Relaxed surfaces of SiCeC2 (I-42d)

Miller indices refer to the conventional cell with roughly a = 5.3 Å, c = 7.0 Å. A slab's termination, or an adsorbate's site, needn't be the most stable one. Unless it was free, the lattice is the bulk crystal's, which may come from another functional.

A (112) slab (32 C, 16 Ce and 16 Si atoms), relaxed in r2SCAN with the first 24 atoms held:
64
Lattice="7.9386 0 0 0 10.4241 0 0 0 25.8699" pbc="T T F"
Ce 1.985 0.939 11.208
Si 5.954 0.939 11.208
Si 0 3.545 11.208
Ce 3.969 3.545 11.208
Ce 1.985 6.151 11.208
Si 5.954 6.151 11.208
Si 0 8.757 11.208
Ce 3.969 8.757 11.208
C 5.642 0.212 12.935
C 0.312 2.818 12.935
C 5.642 5.424 12.935
C 0.312 8.03 12.935
C 3.657 2.343 13.339
C 2.297 4.949 13.339
C 3.657 7.555 13.339
C 2.297 10.161 13.339
Ce 0 0.522 13.78
Si 3.969 0.522 13.78
Si 1.985 3.128 13.78
Ce 5.954 3.128 13.78
Ce 0 5.734 13.78
Si 3.969 5.734 13.78
Si 1.985 8.34 13.78
Ce 5.954 8.34 13.78
C 5.645 1.016 8.052
C 0.087 3.934 8.062
C 3.468 3.031 8.33
Ce 5.622 3.477 8.313
C 2.138 0.357 8.497
Si 3.809 1.198 8.622
Ce 0.12 1.65 8.566
Si 1.92 3.96 8.696
C 2.14 5.781 8.67
Ce 7.865 6.23 8.709
C 3.924 8.262 8.652
Si 3.776 6.486 8.834
Si 2.266 9.023 8.752
Ce 6.067 9.392 8.794
C 4.816 5.494 9.915
C 1.236 8.165 9.986
C 4.299 0.553 10.396
C 1.621 3.146 10.394
C 7.621 0.158 10.754
C 6.24 2.783 10.805
C 6.174 8.012 10.926
C 7.755 5.442 11.02
C 4.366 4.924 15.495
C 1.628 7.615 15.501
C 1.707 2.344 15.644
C 4.255 10.216 15.655
C 6.389 1.931 15.911
C 6.36 7.112 15.932
C 7.491 9.714 15.875
C 7.601 4.545 16.029
Si 5.979 0.198 16.069
Si 7.938 2.804 16.081
Ce 4.053 2.611 16.332
Ce 3.993 7.6 16.323
Si 7.858 7.996 16.315
Ce 1.9 10.247 16.251
Ce 1.981 5.283 16.375
Si 6.046 5.379 16.354
C 4.346 5.042 17.023
C 1.628 7.756 17.018
